Relaxed surfaces of GaFe3 (P63/mmc)

Miller indices refer to the conventional cell with roughly a = 5.2 Å, c = 4.2 Å. A slab's termination, or an adsorbate's site, needn't be the most stable one. Unless it was free, the lattice is the bulk crystal's, which may come from another functional.

A (10-10) slab (18 Fe and 6 Ga atoms, net moment 46.2 μB), relaxed in r2SCAN:
24
Lattice="4.2284 0 0 0 5.1623 0 0 0 26.0618" pbc="T T F"
Ga 1.057 0 7.002
Fe 1.057 2.581 7.249
Fe 3.171 1.294 7.811
Fe 3.171 3.868 7.811
Fe 1.057 1.319 9.291
Fe 1.057 3.843 9.291
Fe 3.171 2.581 9.939
Ga 3.171 0 10.053
Ga 1.057 2.581 11.54
Fe 1.057 0 11.615
Fe 3.171 1.24 12.304
Fe 3.171 3.922 12.304
Fe 1.057 1.24 13.758
Fe 1.057 3.922 13.758
Fe 3.171 0 14.447
Ga 3.171 2.581 14.522
Ga 1.057 0 16.009
Fe 1.057 2.581 16.123
Fe 3.171 1.319 16.771
Fe 3.171 3.843 16.771
Fe 1.057 1.294 18.25
Fe 1.057 3.868 18.25
Fe 3.171 2.581 18.812
Ga 3.171 0 19.06

A (20-21) slab (36 Fe and 12 Ga atoms, net moment 93.2 μB), relaxed in r2SCAN:
48
Lattice="5.1623 0 0 2.5811 9.5659 0 0 0 24.4634" pbc="T T F"
Ga 2.581 2.253 7.021
Fe 5.162 2.079 7.225
Fe 3.924 6.937 7.235
Fe 6.4 6.937 7.235
Ga 2.581 9.116 7.278
Fe 1.275 4.387 7.498
Fe 3.887 4.387 7.498
Fe 5.162 9.272 7.476
Fe 1.317 1.069 9.082
Fe 3.845 1.069 9.082
Ga 2.581 5.86 9.137
Fe 5.162 5.886 9.08
Fe 3.923 8.111 9.376
Fe 6.401 8.111 9.376
Fe 2.581 3.245 9.519
Ga 5.162 3.297 9.474
Fe 2.581 0.08 10.984
Ga 5.162 0.034 11.056
Fe 1.343 4.784 11.129
Fe 3.82 4.784 11.129
Fe 1.336 2.237 11.41
Fe 3.826 2.237 11.41
Fe 2.581 7.012 11.442
Ga 5.162 7.038 11.389
Fe 2.581 3.762 13.021
Ga 5.162 3.736 13.075
Fe 3.826 8.538 13.054
Fe 6.499 8.538 13.054
Fe 3.82 5.99 13.335
Fe 6.505 5.99 13.335
Ga 2.581 1.175 13.407
Fe 5.162 1.128 13.479
Fe 2.581 7.529 14.945
Ga 5.162 7.477 14.989
Fe 1.239 2.663 15.087
Fe 3.923 2.663 15.087
Ga 2.581 4.914 15.327
Fe 1.264 0.139 15.381
Fe 3.898 0.139 15.381
Fe 5.162 4.889 15.383
Fe 5.162 1.502 16.988
Fe 3.887 6.387 16.965
Fe 6.437 6.387 16.965
Ga 2.581 1.658 17.185
Fe 1.238 3.838 17.228
Fe 3.924 3.838 17.228
Fe 5.162 8.695 17.239
Ga 2.581 8.521 17.442

A (0001) slab (18 Fe and 6 Ga atoms, net moment 46.4 μB), relaxed in r2SCAN:
24
Lattice="5.1623 0 0 -2.5811 4.4707 0 0 0 24.7111" pbc="T T F"
Ga 0 2.98 6.834
Fe 1.291 0.745 7.135
Fe 3.872 0.745 7.135
Fe 2.581 2.98 7.135
Fe 0 1.431 9.167
Ga 2.581 1.49 9.246
Fe -1.342 3.755 9.167
Fe 1.342 3.755 9.167
Fe 1.235 0.713 11.306
Fe 3.927 0.713 11.306
Ga 0 2.98 11.28
Fe 2.581 3.044 11.306
Fe 0 1.426 13.405
Ga 2.581 1.49 13.431
Fe -1.346 3.757 13.405
Fe 1.346 3.757 13.405
Fe 1.239 0.715 15.544
Fe 3.923 0.715 15.544
Ga 0 2.98 15.466
Fe 2.581 3.04 15.544
Fe 0 1.49 17.576
Fe -1.29 3.725 17.576
Fe 1.29 3.725 17.576
Ga 2.581 1.49 17.877

A (10-11) slab (24 Fe and 8 Ga atoms, net moment 62.8 μB), relaxed in r2SCAN:
32
Lattice="5.1623 0 0 2.5811 6.1536 0 0 0 25.8721" pbc="T T F"
Fe 3.899 5.68 7.249
Fe 6.425 5.68 7.249
Ga 5.162 1.567 7.924
Fe 2.581 1.511 8.151
Ga 2.581 3.995 8.543
Fe 5.162 3.944 8.57
Fe 3.912 6.044 9.597
Fe 6.412 6.044 9.597
Fe 1.334 2.369 10.124
Fe 3.828 2.369 10.124
Ga 5.162 4.379 11.144
Fe 2.581 4.323 11.19
Fe 2.581 0.829 11.634
Ga 5.162 0.765 11.652
Fe 1.337 2.772 12.671
Fe 3.825 2.772 12.671
Fe 3.825 5.26 13.202
Fe 6.5 5.26 13.202
Fe 5.162 1.049 14.238
Ga 2.581 1.113 14.22
Fe 2.581 3.709 14.682
Ga 5.162 3.653 14.729
Fe 3.828 5.663 15.748
Fe 6.497 5.663 15.748
Fe 1.25 1.988 16.275
Fe 3.912 1.988 16.275
Ga 2.581 4.037 17.329
Fe 5.162 4.087 17.302
Fe 5.162 0.367 17.721
Ga 2.581 0.312 17.948
Fe 1.263 2.352 18.623
Fe 3.899 2.352 18.623

A (30-32) slab (54 Fe and 18 Ga atoms, net moment 140.9 μB), relaxed in r2SCAN:
72
Lattice="5.1623 0 0 0 15.5198 0 0 0 25.0502" pbc="T T F"
Fe 1.333 0.614 7.189
Fe 3.829 0.614 7.189
Ga 0 2.735 7.472
Ga 2.581 5.372 7.571
Fe 2.581 2.811 7.697
Fe 0 5.213 7.767
Fe 1.275 7.367 8.382
Fe 3.887 7.367 8.382
Fe 1.248 9.889 8.411
Fe 3.914 9.889 8.411
Ga 2.581 12.064 8.701
Ga 0 14.651 8.73
Fe 2.581 14.598 8.791
Fe 0 12.098 8.926
Fe 1.327 1.388 9.411
Fe 3.836 1.388 9.411
Fe 1.316 3.946 9.461
Fe 3.847 3.946 9.461
Fe 0 8.653 10.137
Ga 0 6.056 10.2
Ga 2.581 8.613 10.19
Fe 2.581 5.973 10.254
Fe 1.251 13.382 10.636
Fe 3.911 13.382 10.636
Fe 1.24 10.813 10.682
Fe 3.922 10.813 10.682
Ga 2.581 0.051 11.217
Fe 2.581 2.74 11.201
Fe 0 0.011 11.27
Ga 0 2.652 11.265
Fe 1.322 4.762 11.995
Fe 3.841 4.762 11.995
Fe 1.338 7.315 12.035
Fe 3.824 7.315 12.035
Fe 0 12.15 12.43
Ga 2.581 12.112 12.477
Ga 0 9.506 12.573
Fe 2.581 9.468 12.62
Fe 1.243 14.303 13.015
Fe 3.919 14.303 13.015
Fe 1.26 1.336 13.055
Fe 3.903 1.336 13.055
Fe 0 3.358 13.849
Ga 2.581 3.446 13.785
Ga 0 6.046 13.834
Fe 2.581 6.087 13.781
Fe 1.33 8.236 14.414
Fe 3.832 8.236 14.414
Fe 1.341 10.805 14.368
Fe 3.822 10.805 14.368
Ga 2.581 0.042 14.85
Fe 0 0.125 14.796
Ga 0 13.005 14.861
Fe 2.581 12.965 14.914
Fe 1.266 2.152 15.589
Fe 3.897 2.152 15.589
Fe 1.255 4.71 15.639
Fe 3.908 4.71 15.639
Fe 2.581 9.519 16.124
Fe 0 7.02 16.259
Ga 2.581 6.966 16.32
Ga 0 9.553 16.349
Fe 1.333 11.728 16.639
Fe 3.829 11.728 16.639
Fe 1.306 14.25 16.668
Fe 3.856 14.25 16.668
Fe 2.581 0.885 17.283
Fe 0 3.286 17.353
Ga 0 0.726 17.48
Ga 2.581 3.363 17.578
Fe 1.248 5.484 17.861
Fe 3.914 5.484 17.861

A (30-31) slab (48 Fe and 16 Ga atoms, net moment 127 μB), relaxed in r2SCAN:
64
Lattice="5.1623 0 0 2.5811 13.4501 0 0 0 24.6812" pbc="T T F"
Ga 4.85 0.212 6.916
Fe 2.274 0.182 7.084
Fe 3.437 11.407 7.154
Fe 5.937 11.399 7.223
Ga 2.169 6.702 7.631
Fe 3.618 8.922 7.718
Fe 6.184 8.943 7.802
Fe 4.71 6.561 7.908
Ga 4.883 4.067 8.193
Fe 2.303 4.239 8.34
Fe 0.912 1.875 8.431
Fe 3.392 1.919 8.525
Fe 3.832 12.884 9.089
Fe 6.334 12.9 9.093
Ga 2.277 10.602 9.237
Fe 4.812 10.569 9.193
Fe 6.061 5.75 9.837
Fe 2.476 8.088 9.811
Ga 5.018 8.082 9.868
Fe 3.413 5.762 9.954
Fe 1.362 3.349 10.418
Fe 3.862 3.372 10.446
Fe 2.349 1.073 10.612
Ga 4.979 1.098 10.589
Ga 5.194 12.038 11.244
Fe 6.278 9.717 11.348
Fe 2.659 12.069 11.264
Fe 3.596 9.74 11.389
Fe 1.4 7.22 11.867
Fe 3.885 7.26 11.923
Fe 2.377 4.955 12.049
Ga 5.013 4.986 12.016
Fe 5.366 2.551 12.632
Ga 2.73 2.52 12.665
Fe 3.858 0.246 12.758
Fe 1.181 0.286 12.814
Fe 4.046 11.239 13.333
Fe 6.729 11.216 13.292
Fe 2.504 8.888 13.417
Ga 5.13 8.918 13.437
Ga 2.765 6.408 14.092
Fe 5.394 6.433 14.069
Fe 3.882 4.134 14.235
Fe 1.219 4.157 14.263
Fe 4.33 1.744 14.727
Fe 1.682 1.756 14.844
Ga 5.307 12.874 14.813
Fe 2.686 12.868 14.87
Ga 2.885 10.354 15.444
Fe 5.512 10.387 15.488
Fe 3.99 8.056 15.588
Fe 6.493 8.072 15.593
Fe 4.351 5.587 16.156
Fe 5.44 3.267 16.341
Fe 1.669 5.631 16.25
Ga 2.86 3.439 16.488
Fe 3.034 0.945 16.773
Fe 4.14 12.013 16.879
Fe 6.707 12.034 16.963
Ga 0.413 0.804 17.05
Fe 6.888 9.549 17.528
Fe 4.388 9.557 17.458
Fe 5.469 7.324 17.597
Ga 2.893 7.294 17.765

A (30-32) slab (54 Fe and 18 Ga atoms, net moment 140.2 μB), relaxed in r2SCAN with the first 27 atoms held:
72
Lattice="5.1623 0 0 0 15.5198 0 0 0 24.5719" pbc="T T F"
Fe 0 8.598 10.194
Fe 1.346 13.397 10.724
Fe 3.816 13.397 10.724
Fe 1.346 0.427 10.776
Fe 3.816 0.427 10.776
Fe 0 5.227 11.307
Ga 0 2.603 11.359
Fe 2.581 2.566 11.412
Ga 2.581 5.19 11.359
Fe 1.235 7.366 11.942
Fe 3.927 7.366 11.942
Fe 1.235 9.915 11.994
Fe 3.927 9.915 11.994
Fe 2.581 14.715 12.525
Fe 0 12.054 12.63
Ga 2.581 12.091 12.577
Ga 0 14.678 12.577
Fe 1.346 1.334 13.16
Fe 3.816 1.334 13.16
Fe 1.346 3.883 13.213
Fe 3.816 3.883 13.213
Fe 0 8.683 13.743
Fe 2.581 6.022 13.848
Ga 0 6.059 13.795
Ga 2.581 8.646 13.795
Fe 1.235 10.822 14.378
Fe 3.927 10.822 14.378
Fe 1.369 0.527 7.228
Fe 3.793 0.527 7.228
Fe 1.241 3.086 7.214
Fe 3.921 3.086 7.214
Ga 2.581 5.224 7.534
Ga 0 7.913 7.614
Fe 0 5.342 7.748
Fe 2.581 7.724 7.81
Fe 1.313 9.98 8.324
Fe 3.849 9.98 8.324
Fe 1.346 12.505 8.37
Fe 3.816 12.505 8.37
Ga 0 14.642 8.846
Fe 0 1.77 8.882
Fe 2.581 14.649 8.92
Ga 2.581 1.811 9.015
Fe 1.229 3.957 9.498
Fe 3.933 3.957 9.498
Fe 1.261 6.478 9.531
Fe 3.901 6.478 9.531
Ga 0 11.224 10.149
Fe 2.581 11.259 10.106
Ga 2.581 8.655 10.168
Fe 1.235 13.358 14.434
Fe 3.927 13.358 14.434
Ga 2.581 0.017 14.986
Ga 0 2.588 14.981
Fe 2.581 2.625 14.955
Fe 0 15.515 15.041
Fe 1.321 4.737 15.585
Fe 3.842 4.737 15.585
Fe 1.313 7.402 15.629
Fe 3.849 7.402 15.629
Fe 2.581 9.639 16.166
Fe 0 11.995 16.169
Ga 0 9.444 16.304
Ga 2.581 12.116 16.389
Fe 1.242 14.251 16.732
Fe 3.92 14.251 16.732
Fe 1.281 1.289 16.808
Fe 3.882 1.289 16.808
Fe 2.581 5.935 17.219
Fe 0 3.567 17.335
Ga 0 6.12 17.378
Ga 2.581 3.359 17.524

A (31-40) slab (54 Fe and 18 Ga atoms, net moment 140.6 μB), relaxed in r2SCAN:
72
Lattice="4.2284 0 0 0 18.6128 0 0 0 26.8285" pbc="T T F"
Fe 1.057 15.303 7.45
Fe 3.171 13.908 7.465
Ga 1.057 17.834 7.739
Fe 3.171 16.42 8.087
Fe 1.057 1.631 8.598
Fe 3.171 0.298 8.725
Ga 1.057 4.21 8.774
Fe 1.057 13.413 8.873
Ga 3.171 11.975 9.143
Fe 3.171 2.805 9.252
Fe 1.057 6.685 9.456
Fe 3.171 14.579 9.742
Fe 1.057 15.985 9.736
Fe 3.171 5.251 9.847
Ga 1.057 9.153 9.879
Fe 1.057 18.559 10.321
Fe 3.171 7.584 10.484
Fe 1.057 11.591 10.578
Ga 3.171 17.126 10.57
Fe 1.057 2.533 10.787
Fe 3.171 1.124 11.033
Fe 3.171 10.134 10.968
Fe 1.057 5.174 11.295
Ga 1.057 14.119 11.353
Fe 3.171 12.496 11.695
Ga 3.171 3.594 11.776
Fe 1.057 7.527 11.854
Fe 1.057 16.735 12.25
Fe 3.171 15.296 12.284
Fe 3.171 5.99 12.442
Fe 1.057 10.091 12.443
Ga 1.057 0.81 12.69
Ga 3.171 8.495 12.949
Fe 3.171 17.967 12.93
Fe 1.057 12.42 13.163
Fe 1.057 3.398 13.262
Fe 3.171 10.92 13.566
Fe 3.171 1.897 13.665
Ga 1.057 5.823 13.879
Fe 1.057 14.963 13.899
Ga 3.171 13.508 14.139
Fe 3.171 4.226 14.385
Fe 1.057 8.328 14.386
Fe 1.057 17.635 14.545
Fe 3.171 16.196 14.579
Fe 3.171 6.79 14.975
Fe 1.057 1.822 15.133
Ga 1.057 10.723 15.053
Ga 3.171 0.198 15.476
Fe 3.171 9.143 15.533
Fe 1.057 13.194 15.796
Fe 1.057 4.183 15.861
Fe 3.171 11.785 16.041
Fe 3.171 2.727 16.251
Fe 1.057 6.733 16.345
Ga 1.057 15.804 16.258
Fe 3.171 14.371 16.507
Ga 3.171 5.165 16.95
Fe 1.057 9.066 16.982
Fe 3.171 16.945 17.092
Fe 1.057 18.352 17.087
Fe 3.171 7.633 17.373
Fe 1.057 11.513 17.576
Ga 1.057 2.342 17.685
Fe 3.171 0.905 17.955
Ga 3.171 10.108 18.054
Fe 1.057 14.02 18.103
Fe 3.171 12.686 18.23
Fe 1.057 16.51 18.742
Ga 3.171 15.096 19.089
Fe 1.057 0.409 19.364
Fe 3.171 17.628 19.379

A (10-13) slab (48 Fe and 16 Ga atoms, net moment 124.6 μB), relaxed in r2SCAN:
64
Lattice="5.1623 0 0 2.5811 14.0627 0 0 0 25.995" pbc="T T F"
Fe 3.886 11.22 7.262
Fe 6.439 11.22 7.262
Ga 2.581 9.042 7.522
Fe 5.162 9.139 7.787
Fe 3.875 7.123 8.544
Fe 6.45 7.123 8.544
Ga 5.162 4.943 8.848
Ga 2.581 12.793 8.763
Fe 5.162 12.659 8.955
Fe 2.581 5.053 9.145
Fe 3.901 10.566 9.524
Fe 6.423 10.566 9.524
Fe 1.276 2.975 9.852
Fe 3.886 2.975 9.852
Ga 2.581 0.831 10.244
Fe 5.162 0.751 10.276
Fe 2.581 8.393 10.286
Ga 5.162 8.487 10.297
Fe 1.332 6.364 10.895
Fe 3.831 6.364 10.895
Fe 3.905 12.739 11.053
Fe 6.419 12.739 11.053
Fe 5.162 4.203 11.631
Ga 2.581 4.276 11.657
Fe 5.162 10.713 11.719
Ga 2.581 10.602 11.752
Fe 1.235 2.141 12.147
Fe 3.927 2.141 12.147
Fe 3.829 8.471 12.478
Fe 6.496 8.471 12.478
Ga 0 0.001 12.851
Fe 5.162 13.969 12.874
Ga 5.162 6.356 13.144
Fe 2.581 6.451 13.121
Fe 3.915 11.949 13.517
Fe 6.41 11.949 13.517
Fe 1.235 4.216 13.848
Fe 3.927 4.216 13.848
Ga 5.162 9.818 14.243
Ga 2.581 2.081 14.338
Fe 2.581 9.707 14.276
Fe 5.162 2.154 14.364
Fe 3.838 7.681 14.942
Fe 6.486 7.681 14.942
Fe 3.913 14.056 15.1
Fe 6.412 14.056 15.1
Fe 5.162 5.606 15.719
Ga 2.581 11.933 15.698
Fe 5.162 12.027 15.709
Ga 2.581 5.526 15.752
Fe 1.276 3.382 16.143
Fe 3.886 3.382 16.143
Fe 3.842 9.854 16.471
Fe 6.483 9.854 16.471
Fe 2.581 1.304 16.85
Fe 2.581 7.761 17.04
Ga 5.162 1.414 17.147
Ga 5.162 7.627 17.232
Fe 3.868 13.297 17.451
Fe 6.456 13.297 17.451
Fe 2.581 11.281 18.208
Ga 5.162 11.378 18.473
Fe 3.858 9.2 18.733
Fe 6.467 9.2 18.733

A (21-32) slab (48 Fe and 16 Ga atoms, net moment 124.8 μB), relaxed in r2SCAN with the first 24 atoms held:
64
Lattice="6.673 0 0 1.3142 11.0792 0 0 0 24.6431" pbc="T T F"
Fe 2.94 3.267 10.495
Fe 7.019 8.848 10.552
Fe 1.6 5.384 10.973
Fe 5.679 10.965 11.03
Ga 1.984 0.975 11.203
Fe 5.978 6.463 11.24
Fe 0.644 3.195 11.605
Ga 4.638 8.683 11.643
Fe 2.257 9.772 11.815
Fe 5.022 4.274 11.872
Fe 6.276 0.81 12.293
Fe 3.682 6.391 12.35
Ga 1.301 7.48 12.523
Fe 3.981 1.889 12.56
Fe 6.635 9.701 12.925
Ga 2.641 4.109 12.963
Fe 6.933 5.199 13.135
Fe 4.339 10.78 13.192
Fe 5.593 7.315 13.613
Fe 1.686 1.817 13.67
Ga 5.978 2.907 13.843
Fe 3.298 8.395 13.88
Fe 4.638 5.127 14.245
Ga 1.958 10.615 14.283
Fe 2.213 2.562 7.281
Ga 6.552 3.586 7.276
Ga 1.34 0.211 7.62
Fe 3.837 9.028 7.574
Fe 5.263 5.756 7.777
Fe 2.965 6.773 7.926
Fe 5.72 1.233 7.986
Fe 4.284 3.516 8.351
Fe 1.556 9.114 8.392
Ga 5.92 10.117 8.519
Fe 1.898 4.553 8.638
Ga 7.302 6.778 8.899
Fe 3.359 1.211 8.953
Fe 0.958 2.272 9.249
Fe 5.028 7.779 9.222
Fe 6.306 4.511 9.716
Fe 3.615 10.03 9.689
Ga 3.942 5.546 9.927
Fe 7.959 11.029 9.924
Fe 2.651 7.801 10.19
Ga 5.306 2.188 10.341
Fe 4.96 0.608 14.466
Fe 2.346 6.213 14.531
Fe 3.636 2.752 14.912
Fe 7.626 8.308 14.962
Fe 1.317 3.822 15.172
Ga 5.26 9.424 15.238
Fe 2.65 0.504 15.574
Ga 6.607 5.988 15.638
Fe 4.308 7.088 15.784
Fe 0.336 1.62 15.883
Fe 5.556 3.731 16.235
Fe 2.868 9.166 16.194
Fe 7.302 10.426 16.431
Ga 3.377 4.859 16.609
Ga 4.699 1.439 16.949
Fe 1.971 6.957 16.855
Fe 2.426 2.523 16.957
Fe 6.429 8.118 16.984
Fe 1.006 4.557 17.377

A (11-20) slab (24 Fe and 8 Ga atoms, net moment 62.8 μB), relaxed in r2SCAN:
32
Lattice="4.2284 0 0 0 8.9413 0 0 0 24.3537" pbc="T T F"
Fe 3.171 3.774 7.177
Fe 1.057 5.167 7.177
Ga 3.171 1.463 8.211
Ga 1.057 7.479 8.211
Fe 1.057 2.948 8.274
Fe 3.171 5.994 8.274
Fe 1.057 0.737 9.504
Fe 3.171 3.757 9.534
Fe 1.057 5.185 9.534
Fe 3.171 8.204 9.504
Fe 3.171 1.289 10.856
Ga 1.057 2.968 10.863
Ga 3.171 5.974 10.863
Fe 1.057 7.652 10.856
Fe 1.057 0.792 12.165
Fe 3.171 3.679 12.189
Fe 1.057 5.262 12.189
Fe 3.171 8.15 12.165
Ga 3.171 1.503 13.491
Fe 1.057 3.182 13.498
Fe 3.171 5.76 13.498
Ga 1.057 7.438 13.491
Fe 1.057 0.714 14.82
Fe 3.171 3.734 14.849
Fe 1.057 5.207 14.849
Fe 3.171 8.227 14.82
Fe 3.171 1.523 16.08
Ga 1.057 3.008 16.143
Ga 3.171 5.933 16.143
Fe 1.057 7.418 16.08
Fe 1.057 0.697 17.177
Fe 3.171 8.245 17.177

A (21-30) slab (42 Fe and 14 Ga atoms, net moment 109.3 μB), relaxed in r2SCAN:
56
Lattice="4.2284 0 0 0 13.6581 0 0 0 26.9738" pbc="T T F"
Fe 3.171 8.702 7.321
Fe 1.057 10.107 7.395
Ga 1.057 12.596 7.913
Fe 3.171 11.15 8.149
Fe 1.057 8.115 8.674
Ga 3.171 6.658 8.839
Fe 1.057 1.246 8.982
Fe 3.171 13.556 9.015
Ga 1.057 3.759 9.4
Fe 3.171 9.18 9.652
Fe 1.057 10.59 9.736
Fe 3.171 2.322 9.773
Fe 1.057 6.174 10.246
Fe 3.171 4.733 10.52
Fe 1.057 13.086 10.552
Ga 3.171 11.628 10.698
Ga 1.057 8.611 11.216
Fe 1.057 1.927 11.258
Fe 3.171 0.508 11.401
Fe 3.171 6.985 11.446
Fe 1.057 4.52 11.991
Ga 3.171 2.907 12.329
Fe 3.171 9.666 12.266
Fe 1.057 11.103 12.328
Fe 1.057 6.769 12.886
Ga 1.057 0.053 13
Fe 3.171 12.24 13.134
Fe 3.171 5.24 13.187
Fe 1.057 2.565 13.787
Fe 1.057 9.223 13.839
Ga 3.171 7.752 13.974
Fe 3.171 1.035 14.087
Ga 1.057 4.898 14.645
Fe 3.171 10.36 14.645
Fe 1.057 11.796 14.707
Fe 3.171 3.285 14.983
Fe 1.057 0.82 15.528
Fe 1.057 7.297 15.573
Fe 3.171 5.878 15.716
Ga 3.171 12.852 15.758
Ga 1.057 9.835 16.275
Fe 3.171 8.377 16.422
Fe 1.057 3.071 16.454
Fe 3.171 1.631 16.728
Fe 1.057 5.482 17.201
Fe 3.171 10.873 17.238
Fe 1.057 12.282 17.322
Ga 3.171 4.046 17.574
Fe 3.171 6.559 17.992
Fe 1.057 7.907 17.959
Ga 1.057 1.147 18.135
Fe 3.171 13.347 18.3
Fe 1.057 10.313 18.825
Ga 3.171 8.867 19.06
Fe 3.171 11.356 19.579
Fe 1.057 12.761 19.653
